Relaxed point defects in SnHf2O5 (P21/c)

Each is one defect in a periodic cell, named by the atoms that it adds and removes. Nearby atoms may have rearranged, and its site needn't be the most stable one. Unless it was free, the lattice is the bulk crystal's, which may come from another functional.

N in place of one O atom (Hf32NO79Sn16, charge +3), loosely relaxed in r2SCAN+rVV10:
128
Lattice="-1.5312 0 10.4314 -0.7656 -10.4249 5.2157 15.8816 0 0.2477" pbc="T T T"
O 15.386 -0.851 1.07
O 10.226 -0.757 1.184
Hf 3.443 -2.453 1.447
O 0.098 -3.457 1.768
Hf 14.24 -2.392 1.786
O 5.164 -3.556 1.865
Sn 9.212 -2.415 1.878
O 10.976 -3.418 2.073
O 1.888 -1.276 2.429
O 2.407 -3.952 2.683
O 12.698 -1.245 2.791
O 13.213 -3.937 3.006
O 4.248 -1.579 3.153
Hf 0.82 -2.842 3.656
Sn 5.874 -2.77 3.691
O 15.002 -1.755 3.682
O 9.83 -7.062 3.756
O 9.814 -1.849 3.791
Hf 11.682 -2.809 4.003
Hf 2.973 -0.246 3.973
Hf 3.054 -5.431 4.068
Sn 8.839 -5.363 4.43
Hf 13.849 -5.425 4.397
O -0.282 -4.374 4.382
Hf 13.862 -0.213 4.399
Sn 8.826 -0.142 4.449
O 4.775 -4.331 4.481
O 10.637 -4.396 4.671
O 1.51 -1.363 5.045
O 1.508 -6.555 5.08
O 2.06 -9.097 5.301
O 2.03 -3.881 5.295
O 12.316 -6.566 5.397
O 12.325 -1.352 5.402
O 12.831 -9.082 5.606
O 12.855 -3.864 5.618
O 3.892 -0.959 5.678
O 3.901 -6.353 5.826
Sn 5.498 -10.368 6.295
Hf 0.435 -10.204 6.262
O 14.614 -6.049 6.299
Sn 5.488 -5.074 6.298
Hf 0.437 -4.972 6.275
O 14.639 -0.851 6.297
O 9.448 -5.949 6.367
O 9.427 -0.727 6.369
Hf 11.311 -10.207 6.608
Hf 11.292 -4.991 6.601
Hf 2.684 -2.392 6.616
Hf 2.573 -7.583 6.682
Sn 5.301 -0.195 6.928
O -0.672 -8.651 6.977
Sn 8.468 -7.641 7.037
Hf 13.469 -7.595 6.999
O -0.647 -3.427 6.994
Sn 8.447 -2.445 7.028
Hf 13.479 -2.384 7.007
O 4.42 -3.449 7.058
O 10.249 -8.624 7.274
O 10.25 -3.393 7.276
N 4.408 -9.089 7.64
O 1.122 -6.456 7.668
O 1.229 -1.27 7.68
O 1.598 -9.147 7.874
O 1.675 -3.907 7.9
O 11.93 -6.448 8.006
O 11.942 -1.236 8.006
O 12.469 -9.155 8.223
O 12.468 -3.928 8.227
O 3.741 -1.259 8.24
O 3.479 -6.796 8.408
O 4.086 -9.48 8.925
Hf 0.043 -8.031 8.893
O 14.224 -6.967 8.903
Hf 0.077 -2.818 8.886
Sn 5.161 -2.8 8.92
O 14.26 -1.735 8.9
O 9.063 -7.068 8.975
O 9.035 -1.837 8.973
Sn 5.255 -7.597 9.056
Hf 10.916 -8.017 9.208
Hf 10.913 -2.797 9.204
Hf 2.261 -5.405 9.286
Hf 2.295 -0.171 9.286
O -1.031 -9.59 9.603
Sn 8.097 -5.353 9.645
Hf 13.09 -5.413 9.613
O -1.036 -4.369 9.588
Hf 13.094 -0.205 9.604
O 4.018 -4.324 9.655
Sn 8.057 -0.184 9.718
O 9.858 -9.612 9.875
O 9.875 -4.384 9.88
O 0.742 -6.567 10.275
O 0.816 -1.329 10.269
O 1.297 -9.113 10.485
O 1.253 -3.894 10.502
O 11.548 -6.564 10.617
O 11.548 -1.346 10.609
O 12.079 -9.083 10.828
O 12.08 -3.863 10.831
O 3.237 -1.181 10.913
O 3.104 -6.264 11.027
Hf -0.301 -10.211 11.494
O 13.849 -6.062 11.508
Sn 4.734 -5.078 11.505
Hf -0.322 -5.012 11.494
O 8.689 -5.948 11.574
Hf 10.526 -10.208 11.814
Hf 10.527 -5.001 11.816
Hf 1.896 -7.631 11.881
O -1.415 -8.659 12.197
Sn 7.694 -7.644 12.248
Hf 12.708 -7.605 12.219
O 3.646 -8.783 12.28
O 9.489 -8.619 12.487
O 0.365 -6.487 12.885
O 0.88 -9.157 13.12
O 11.169 -6.455 13.222
O 11.701 -9.151 13.439
O 2.708 -6.809 13.636
Hf -0.7 -8.023 14.09
Sn 4.385 -7.888 14.101
O 13.473 -6.964 14.117
Hf 10.136 -8.015 14.418
O -1.796 -9.581 14.808
O 9.055 -9.602 15.106
O 3.262 -9.381 15.076

N in place of one O atom (Hf32NO79Sn16, charge +2, atomic moments summing to 0.8 μB), loosely relaxed in r2SCAN+rVV10:
128
Lattice="-1.5312 0 10.4314 -0.7656 -10.4249 5.2157 15.8816 0 0.2477" pbc="T T T"
O 15.381 -0.85 1.074
O 10.232 -0.737 1.18
Hf 3.434 -2.449 1.446
O 0.1 -3.453 1.768
Sn 9.232 -2.434 1.842
Hf 14.24 -2.394 1.788
O 5.159 -3.552 1.867
O 11.027 -3.4 2.051
O 1.875 -1.274 2.432
O 2.397 -3.959 2.689
O 12.709 -1.24 2.791
O 13.238 -3.943 3.01
O 4.222 -1.594 3.166
Hf 0.82 -2.843 3.661
Sn 5.869 -2.758 3.686
O 15.002 -1.758 3.687
O 9.837 -7.075 3.76
O 9.834 -1.864 3.777
Hf 11.688 -2.809 3.993
Hf 2.966 -0.241 3.974
Hf 3.052 -5.43 4.075
Sn 8.85 -5.364 4.418
Hf 13.855 -5.425 4.398
O -0.274 -4.38 4.384
Sn 8.84 -0.151 4.427
Hf 13.863 -0.212 4.399
O 4.777 -4.331 4.477
O 10.656 -4.41 4.653
O 1.497 -1.362 5.048
O 1.514 -6.554 5.082
O 2.041 -9.093 5.306
O 2.03 -3.876 5.301
O 12.322 -6.569 5.396
O 12.332 -1.357 5.401
O 12.852 -9.081 5.61
O 12.863 -3.866 5.618
O 3.871 -0.951 5.682
O 3.897 -6.334 5.847
Sn 5.486 -10.388 6.321
Hf 0.429 -10.201 6.264
O 14.618 -6.049 6.304
Sn 5.492 -5.06 6.299
Hf 0.444 -4.978 6.281
O 14.638 -0.848 6.302
O 9.452 -5.939 6.364
O 9.442 -0.725 6.365
Hf 11.309 -10.209 6.601
Hf 11.298 -4.992 6.596
Hf 2.679 -2.382 6.621
Hf 2.601 -7.594 6.703
Sn 5.306 -0.188 6.909
O -0.681 -8.649 6.979
Sn 8.475 -7.644 7.03
Hf 13.467 -7.597 7
O -0.645 -3.428 6.991
Sn 8.461 -2.438 7.034
Hf 13.481 -2.387 7.006
O 4.419 -3.437 7.059
O 10.271 -8.606 7.258
O 10.267 -3.39 7.261
N 4.328 -9.077 7.594
O 1.127 -6.461 7.671
O 1.218 -1.271 7.683
O 1.573 -9.149 7.878
O 1.671 -3.907 7.905
O 11.931 -6.444 8.006
O 11.945 -1.237 8.004
O 12.475 -9.154 8.226
O 12.476 -3.931 8.224
O 3.728 -1.254 8.24
O 3.48 -6.777 8.433
O 4.036 -9.458 8.923
Hf 0.041 -8.03 8.895
O 14.222 -6.967 8.907
Hf 0.074 -2.815 8.888
Sn 5.15 -2.779 8.927
O 14.254 -1.74 8.902
Sn 5.248 -7.65 9.035
O 9.068 -7.078 8.977
O 9.062 -1.855 8.979
Hf 10.92 -8.021 9.206
Hf 10.917 -2.801 9.203
Hf 2.259 -5.401 9.293
Hf 2.291 -0.167 9.299
O -1.032 -9.59 9.604
Sn 8.097 -5.359 9.644
Hf 13.091 -5.413 9.612
O -1.038 -4.371 9.587
Hf 13.092 -0.205 9.606
O 4 -4.298 9.662
Sn 8.076 -0.168 9.687
O 9.882 -9.625 9.864
O 9.892 -4.406 9.867
O 0.731 -6.565 10.276
O 0.784 -1.325 10.27
O 1.288 -9.108 10.49
O 1.24 -3.889 10.506
O 11.554 -6.571 10.615
O 11.554 -1.355 10.611
O 12.092 -9.084 10.831
O 12.089 -3.868 10.831
O 3.193 -1.184 10.912
O 3.078 -6.238 11.05
Hf -0.302 -10.209 11.499
O 13.846 -6.059 11.512
Sn 4.733 -5.074 11.501
Hf -0.323 -5.012 11.498
O 8.694 -5.943 11.582
Hf 10.531 -10.21 11.809
Hf 10.536 -5.002 11.815
Hf 1.891 -7.629 11.887
O -1.415 -8.657 12.198
Sn 7.699 -7.652 12.248
Hf 12.712 -7.608 12.22
O 3.637 -8.776 12.276
O 9.505 -8.61 12.475
O 0.354 -6.487 12.885
O 0.872 -9.156 13.122
O 11.177 -6.455 13.222
O 11.709 -9.153 13.438
O 2.683 -6.826 13.657
Hf -0.696 -8.022 14.099
Sn 4.363 -7.903 14.119
O 13.474 -6.967 14.122
Hf 10.146 -8.022 14.418
O -1.801 -9.58 14.806
O 9.104 -9.622 15.089
O 3.23 -9.384 15.085
